Relaxed structures: In0.625Ga0.375As/In0.0625Al0.5625Ga0.375As on In0.375Al0.625As(001)

Each layer is strained to the substrate's lattice, and an alloy is one quasirandom cell.

Bulk In0.0625Al0.5625Ga0.375As, strained in its (001) plane (9 Al, 16 As, 6 Ga and 1 In atoms), relaxed in r2SCAN+rVV10:
32
Lattice="8.235 0 0 0 8.235 0 0 0 11.109" pbc="T T T"
Al 4.129 4.131 0.675
Al 8.223 4.132 0.671
Ga 4.129 8.22 0.668
Al 8.223 8.22 0.667
As 2.058 4.217 2
As 2.057 8.14 2.002
As 6.177 4.117 2.082
As 6.177 8.234 2.082
In 2.058 2.059 3.469
Al 6.175 2.056 3.472
Al 2.061 6.178 3.472
Al 6.176 6.177 3.472
As 4.209 2.059 4.936
As 8.14 2.06 4.94
As 0.001 6.177 4.858
As 4.119 6.176 4.858
Ga 4.132 4.132 6.276
Al 8.218 4.133 6.271
Ga 4.133 8.22 6.274
Ga 8.22 8.221 6.273
As 2.06 0 7.638
As 2.058 4.117 7.635
As 6.177 4.127 7.666
As 6.177 8.225 7.668
Ga 2.061 2.058 9.027
Al 6.176 2.058 9.029
Ga 2.061 6.176 9.023
Al 6.176 6.176 9.022
As 4.119 2.059 10.415
As 8.234 2.059 10.418
As 4.131 6.174 10.39
As 8.222 6.176 10.392

A superlattice of the two layers (15 Al, 48 As, 14 Ga and 19 In atoms), relaxed in r2SCAN:
96
Lattice="8.235 0 0 0 8.235 0 0 0 34.7516" pbc="T T T"
Ga 4.131 4.138 0.743
In 8.23 4.145 0.787
In 4.128 8.207 0.79
In 8.226 8.206 0.79
As 2.181 4.121 2.225
As 6.061 4.145 2.229
As 2.059 8.231 2.362
As 6.178 8.214 2.369
In 6.138 2.106 3.843
In 2.106 2.101 3.887
In 2.107 6.132 3.894
In 6.137 6.133 3.891
As 8.215 2.17 5.399
As 8.226 6.066 5.416
As 4.148 2.058 5.519
As 4.137 6.176 5.538
Ga 4.16 0.003 6.891
In 8.192 0.004 6.868
Ga 4.149 4.113 6.878
Ga 8.194 4.114 6.865
As 2.053 4.114 8.147
As 2.162 0.001 8.256
As 6.17 4.116 8.317
As 6.071 -0.001 8.429
In 2.096 2.097 9.765
Ga 6.136 2.095 9.762
In 2.095 6.135 9.765
Ga 6.136 6.137 9.765
As 8.136 2.06 11.156
As 8.135 6.173 11.163
As 4.214 2.169 11.285
As 4.215 6.064 11.292
In 4.154 0.003 12.749
In 8.194 0.003 12.738
In 8.207 4.112 12.744
Ga 4.168 4.112 12.772
As 2.158 4.113 14.189
As 2.053 0.002 14.277
As 6.094 4.101 14.266
As 6.178 0.016 14.354
In 2.078 2.081 15.84
In 2.079 6.152 15.829
In 6.161 6.153 15.848
In 6.161 2.083 15.905
As 4.126 6.17 17.447
As 8.231 6.157 17.412
As 0.019 2.076 17.46
As 4.101 2.066 17.492
Al 4.129 4.137 18.82
Al 8.224 4.137 18.801
Ga 4.127 8.218 18.809
Al 8.223 8.215 18.763
As 2.054 4.224 20.127
As 2.045 8.135 20.116
As 6.181 4.12 20.204
As 6.188 8.232 20.191
In 2.053 2.058 21.574
Al 6.179 2.056 21.575
Al 2.056 6.182 21.587
Al 6.18 6.18 21.579
As 4.21 2.058 23.026
As 8.137 2.061 23.038
As 4.12 6.179 22.953
As 8.234 6.179 22.96
Ga 4.132 4.131 24.361
Al 8.217 4.134 24.358
Ga 4.133 8.223 24.359
Ga 8.219 8.224 24.362
As 2.059 0.002 25.712
As 2.055 4.117 25.711
As 6.179 4.128 25.743
As 6.176 8.227 25.743
Ga 2.058 2.056 27.093
Al 6.179 2.056 27.092
Ga 2.058 6.179 27.087
Al 6.178 6.18 27.086
As 4.13 6.178 28.435
As 4.12 2.057 28.458
As 8.232 2.05 28.475
As 8.221 6.184 28.451
Al 4.13 4.131 29.805
Al 8.221 4.131 29.809
Ga 4.129 8.222 29.813
Al 8.221 8.221 29.843
As 2.061 4.213 31.113
As 6.157 0 31.237
As 6.172 4.117 31.198
As 2.074 8.142 31.155
In 2.078 2.075 32.601
Al 6.156 2.075 32.599
Al 2.08 6.158 32.588
Al 6.16 6.159 32.594
As 0.007 6.177 33.904
As 8.134 2.056 34.007
As 4.116 6.09 33.988
As 4.216 2.141 34.086
